Relaxed surfaces of TiNbRu2 (P4/mmm)

Miller indices refer to the conventional cell with roughly a = 3.1 Å, c = 6.3 Å. A slab's termination, or an adsorbate's site, needn't be the most stable one. Unless it was free, the lattice is the bulk crystal's, which may come from another functional.

A (102) slab (7 Nb, 14 Ru and 7 Ti atoms), relaxed in PBEsol:
28
Lattice="3.0596 0 0 0 8.7865 0 0 0 28.0766" pbc="T T F"
Nb 0 2.302 7.383
Ti 0 6.629 7.414
Ru 1.53 0.06 7.627
Ru 1.53 4.468 7.633
Nb 0 0.045 9.648
Ru 1.53 2.276 9.63
Ti 0 4.482 9.603
Ru 1.53 6.636 9.643
Ru 1.53 4.417 11.741
Ti 0 2.336 11.807
Ru 1.53 0.152 11.875
Nb 0 6.641 11.949
Ru 1.53 2.348 13.9
Ti 0 0.263 14.038
Nb 0 4.656 14.038
Ru 1.53 6.965 14.177
Nb 0 2.672 16.128
Ru 1.53 0.374 16.202
Ru 1.53 4.896 16.335
Ti 0 6.977 16.27
Nb 0 0.482 18.429
Ru 1.53 2.677 18.433
Ru 1.53 7.037 18.447
Ti 0 4.831 18.473
Ru 1.53 0.466 20.45
Ru 1.53 4.845 20.443
Ti 0 2.684 20.662
Nb 0 7.011 20.694

A (110) slab (7 Nb, 14 Ru and 7 Ti atoms), relaxed in PBEsol:
28
Lattice="4.327 0 0 0 6.3054 0 0 0 27.7609" pbc="T T F"
Ti 0 0 7.304
Nb 0 3.153 7.269
Ru 2.163 1.57 7.535
Ru 2.163 4.735 7.535
Ti 2.163 0 9.486
Ru 0 1.543 9.542
Nb 2.163 3.153 9.528
Ru 0 4.763 9.542
Ti 0 0 11.692
Ru 2.163 1.503 11.71
Ru 2.163 4.802 11.71
Nb 0 3.153 11.774
Ti 2.163 0 13.88
Ru 0 1.475 13.88
Nb 2.163 3.153 13.88
Ru 0 4.83 13.88
Nb 0 3.153 15.987
Ti 0 0 16.069
Ru 2.163 1.503 16.051
Ru 2.163 4.802 16.051
Ru 0 1.543 18.219
Nb 2.163 3.153 18.232
Ru 0 4.763 18.219
Ti 2.163 0 18.275
Ru 2.163 1.57 20.226
Ru 2.163 4.735 20.226
Ti 0 0 20.457
Nb 0 3.153 20.492

A (212) slab (9 Nb, 18 Ru and 9 Ti atoms), relaxed in PBEsol:
36
Lattice="6.8415 0 0 1.3683 6.8736 0 0 0 24.8916" pbc="T T F"
Ti 1.294 0.968 7.531
Nb 5.482 4.343 7.469
Ru 7.5 6.183 7.634
Ru 3.457 2.709 7.678
Nb 2.673 4.948 8.522
Ti 5.418 1.516 8.585
Ru 7.411 3.175 8.714
Ru 4.663 6.62 8.661
Ru 0.694 0.471 9.923
Ti 2.746 2.127 9.905
Nb 6.833 5.569 9.904
Ru 4.784 3.809 9.954
Ru 4.793 1.039 11.157
Ti 6.844 2.696 11.181
Ru 2.061 4.377 11.166
Nb 4.087 6.133 11.173
Ru 2.062 1.606 12.431
Ti 4.105 3.269 12.446
Nb 1.368 6.705 12.446
Ru 6.148 4.932 12.461
Nb 4.123 0.404 13.718
Ru 6.149 2.161 13.726
Ti 1.366 3.842 13.71
Ru 3.417 5.499 13.734
Ru 3.426 2.729 14.938
Nb 1.377 0.969 14.988
Ti 5.464 4.41 14.987
Ru 7.515 6.066 14.968
Ru 0.798 3.363 16.178
Ru 4.915 6.791 16.23
Ti 2.792 5.021 16.307
Nb 5.537 1.589 16.37
Ru 4.753 3.828 17.213
Ru 0.71 0.354 17.257
Nb 2.728 2.194 17.422
Ti 6.916 5.569 17.361

A (114) slab (9 Nb, 18 Ru and 9 Ti atoms), relaxed in PBEsol:
36
Lattice="4.327 0 0 0 10.7074 0 0 0 25.1147" pbc="T T F"
Nb 0 1.938 7.546
Ti 0 7.191 7.571
Ru 0 4.6 7.732
Ru 0 9.954 7.715
Ti 2.163 5.442 8.631
Nb 2.163 0.097 8.662
Ru 2.163 8.025 8.741
Ru 2.163 2.712 8.752
Ru 0 1.103 10.04
Ti 0 3.765 9.974
Ru 0 6.391 9.982
Nb 0 9.065 10.024
Ru 2.163 4.602 11.186
Ti 2.163 1.985 11.262
Nb 2.163 7.294 11.309
Ru 2.163 10.058 11.31
Ru 0 2.84 12.484
Ti 0 0.216 12.557
Nb 0 5.57 12.557
Ru 0 8.299 12.63
Ru 2.163 1.081 13.805
Nb 2.163 3.845 13.806
Ru 2.163 6.537 13.928
Ti 2.163 9.155 13.853
Nb 0 2.075 15.09
Ru 0 4.749 15.132
Ti 0 7.375 15.14
Ru 0 10.037 15.075
Ru 2.163 3.114 16.374
Ru 2.163 8.427 16.363
Nb 2.163 0.335 16.453
Ti 2.163 5.697 16.483
Ru 0 1.186 17.4
Ru 0 6.539 17.383
Ti 0 3.948 17.544
Nb 0 9.202 17.568

A (111) slab (14 Nb, 28 Ru and 14 Ti atoms), relaxed in PBEsol:
56
Lattice="7.0085 0 0 -2.6714 8.2313 0 0 0 29.1046" pbc="T T F"
Nb 3.008 0.963 7.472
Ru 3.758 3.266 8.139
Ru 2.339 7.791 8.132
Ti 5.829 1.883 8.389
Ti 4.474 6.014 8.474
Ru 0.968 0.293 8.977
Ru -0.585 4.376 9.049
Nb 1.541 2.89 9.282
Nb 0.286 6.79 9.275
Ru 3.661 1.181 10.004
Ru 2.403 5.328 9.967
Ti 4.383 3.678 10.435
Ti 3.048 7.832 10.421
Ru -1.925 6.227 10.943
Ru -0.584 2.057 10.959
Nb 1.541 0.492 11.486
Nb 0.179 4.618 11.485
Ru 2.292 3.007 11.976
Ru 0.973 7.148 11.975
Ti 4.367 1.414 12.522
Ti 3.021 5.533 12.47
Ru 5.008 3.902 12.986
Ru 3.703 8.026 13.001
Nb 0.164 2.35 13.564
Nb -1.162 6.427 13.571
Ru 2.331 0.755 14.059
Ru 1.003 4.876 14.058
Ti 1.677 7.351 14.549
Ti 2.99 3.262 14.555
Ru 5.007 1.627 15.046
Ru 3.664 5.737 15.047
Nb 0.166 0.032 15.54
Nb -1.18 4.186 15.533
Ru 0.964 2.587 16.104
Ru -0.341 6.711 16.119
Ti 2.971 0.968 16.583
Ti 1.646 5.08 16.635
Ru 3.694 3.464 17.129
Ru 2.375 7.605 17.129
Nb 5.797 1.889 17.619
Nb 4.487 5.995 17.62
Ru 0.914 0.324 18.145
Ru -0.416 4.386 18.162
Ti 1.619 2.781 18.684
Ti 0.284 6.935 18.669
Ru 3.677 1.201 19.101
Ru 2.264 5.285 19.138
Nb 4.381 3.823 19.83
Nb 3.126 7.723 19.823
Ru -0.638 2.089 20.127
Ru -1.756 6.237 20.055
Ti 0.193 4.599 20.631
Ti 1.509 0.499 20.715
Ru 2.328 2.822 20.973
Ru 0.909 7.347 20.966
Nb 4.33 1.419 21.633

A (103) slab (14 Nb, 28 Ru and 14 Ti atoms), relaxed in PBEsol:
56
Lattice="3.0596 0 0 0 22.2719 0 0 0 26.9069" pbc="T T F"
Ti 0 0.369 7.561
Ru 1.53 13.703 7.973
Ru 1.53 2.267 8.061
Nb 0 15.703 8.172
Nb 0 4.431 8.286
Ru 1.53 6.469 8.931
Ru 1.53 17.685 8.881
Ti 0 8.596 9.026
Ti 0 19.753 9.021
Ru 1.53 21.867 9.49
Ru 1.53 10.664 9.604
Nb 0 12.879 9.796
Nb 0 1.805 10.129
Ru 1.53 15.12 10.393
Ru 1.53 3.993 10.533
Ti 0 17.273 10.828
Ti 0 6.112 10.891
Ru 1.53 19.413 11.229
Ru 1.53 8.228 11.255
Nb 0 10.402 11.645
Nb 0 21.553 11.753
Ru 1.53 12.598 12.097
Ru 1.53 1.466 12.327
Ti 0 14.699 12.484
Ti 0 3.58 12.682
Ru 1.53 16.824 12.928
Ru 1.53 5.694 13.032
Nb 0 7.877 13.453
Nb 0 19.013 13.453
Ru 1.53 10.06 13.875
Ru 1.53 21.202 13.979
Ti 0 12.174 14.225
Ti 0 1.055 14.423
Ru 1.53 14.288 14.58
Ru 1.53 3.157 14.81
Nb 0 16.473 15.154
Nb 0 5.353 15.262
Ru 1.53 7.527 15.652
Ru 1.53 18.614 15.678
Ti 0 9.642 16.015
Ti 0 20.753 16.079
Ru 1.53 11.762 16.374
Ru 1.53 0.634 16.514
Nb 0 13.949 16.778
Nb 0 2.875 17.111
Ru 1.53 5.091 17.303
Ru 1.53 16.159 17.417
Ti 0 7.158 17.881
Ti 0 18.274 17.886
Ru 1.53 9.285 17.976
Ru 1.53 20.342 18.026
Nb 0 11.324 18.621
Nb 0 0.052 18.735
Ru 1.53 13.487 18.845
Ru 1.53 2.052 18.933
Ti 0 15.386 19.346

A (113) slab (14 Nb, 28 Ru and 14 Ti atoms), relaxed in PBEsol:
56
Lattice="8.6539 0 0 2.1635 9.0489 0 0 0 25.3327" pbc="T T F"
Nb 8.66 2.404 7.518
Ru 6.468 8.416 8.029
Ru 2.167 8.967 8.035
Ti 2.17 5.938 8.244
Ti 6.516 5.884 8.243
Ru 2.039 3.374 8.737
Ru 6.616 3.352 8.731
Nb 2.269 0.764 8.818
Nb 6.389 0.759 8.827
Ru 4.263 6.966 9.236
Ru 8.706 7.008 9.281
Ti 4.323 4.389 9.488
Ti 8.662 4.461 9.639
Ru 4.324 1.843 10.075
Ru 8.657 1.8 10.105
Nb 2.177 8.194 10.372
Nb 6.475 8.176 10.39
Ru 6.468 5.499 10.748
Ru 2.182 5.512 10.762
Ti 2.174 2.875 11.16
Ti 6.481 2.872 11.159
Ru 2.158 0.254 11.544
Ru 6.496 0.251 11.53
Nb 4.331 6.594 11.881
Nb 8.648 6.607 11.896
Ru 4.327 3.916 12.237
Ru 8.654 3.903 12.264
Ti 4.327 1.29 12.666
Ti 8.654 1.29 12.666
Ru 2.163 7.726 13.069
Ru 6.491 7.713 13.096
Nb 2.17 5.022 13.436
Nb 6.486 5.035 13.452
Ru 2.158 2.329 13.803
Ru 6.496 2.326 13.789
Ti 4.337 8.757 14.174
Ti 8.643 8.754 14.172
Ru 4.35 6.13 14.584
Ru 8.636 6.117 14.571
Nb 4.342 3.453 14.943
Nb 8.64 3.435 14.96
Ru 8.651 0.781 15.228
Ru 4.33 0.737 15.257
Ti 2.155 7.168 15.694
Ti 6.494 7.24 15.845
Ru 2.111 4.621 16.052
Ru 6.554 4.663 16.097
Nb 2.265 1.821 16.506
Nb 6.385 1.816 16.514
Ru 4.202 8.277 16.602
Ru 8.779 8.256 16.596
Ti 4.301 5.745 17.09
Ti 8.647 5.691 17.089
Ru 8.65 2.662 17.298
Ru 4.349 3.213 17.303
Nb 8.648 0.176 17.814
